Relaxed structures from a DFT study of the gas-phase oxidative addition Rh(acac)(CO) + SiH2Cl2 → RhH(SiHCl2)(acac)(CO); acac: acetylacetonate

They can include metastable forms and fragments. Learned potentials proposed many of the starting structures.

A free molecule (6 C, 2 Cl, 9 H, 3 O, 1 Rh and 1 Si atoms, singlet), relaxed in ωB97X-D3(BJ):
22
pbc="F F F"
Rh 1.681 0.344 -0.357
C -2.376 0.384 -1.781
H -3.359 0.412 -1.293
H -2.283 -0.546 -2.363
H -2.288 1.223 -2.487
C -1.239 0.447 -0.793
O -0.08 0.497 -1.334
C -1.512 0.455 0.581
H -2.56 0.423 0.878
C -0.554 0.536 1.611
C -1.016 0.61 3.045
H -2.11 0.62 3.138
H -0.609 -0.254 3.593
H -0.599 1.517 3.509
O 0.708 0.552 1.454
C 3.35 0.164 0.458
O 4.364 0.058 0.959
Cl 0.795 -2.88 -0.691
Si 1.954 -1.463 -1.642
H 1.444 -1.39 -3.021
Cl 3.861 -2.218 -1.74
H 2.426 0.509 -1.724

The reactants' complex (6 C, 2 Cl, 9 H, 3 O, 1 Rh and 1 Si atoms, singlet), relaxed in ωB97X-D3(BJ):
22
pbc="F F F"
Rh -1.123 0.71 1.463
C 0.044 2.882 -2.044
H 0.549 2.582 -2.971
H 0.615 3.695 -1.568
H -0.956 3.276 -2.275
C -0.089 1.743 -1.06
O -0.778 2.007 -0.038
C 0.565 0.511 -1.353
H 1.117 0.468 -2.291
C 0.575 -0.637 -0.574
C 1.323 -1.86 -1.035
H 0.626 -2.708 -1.127
H 1.816 -1.697 -2.002
H 2.083 -2.134 -0.287
O -0.03 -0.751 0.565
C -2.132 1.962 2.356
O -2.76 2.741 2.911
Cl -1.331 -1.033 3.032
Si -0.171 -2.474 2.002
H 1.271 -2.216 2.057
H -0.852 -3.056 0.841
Cl -0.361 -4.012 3.397
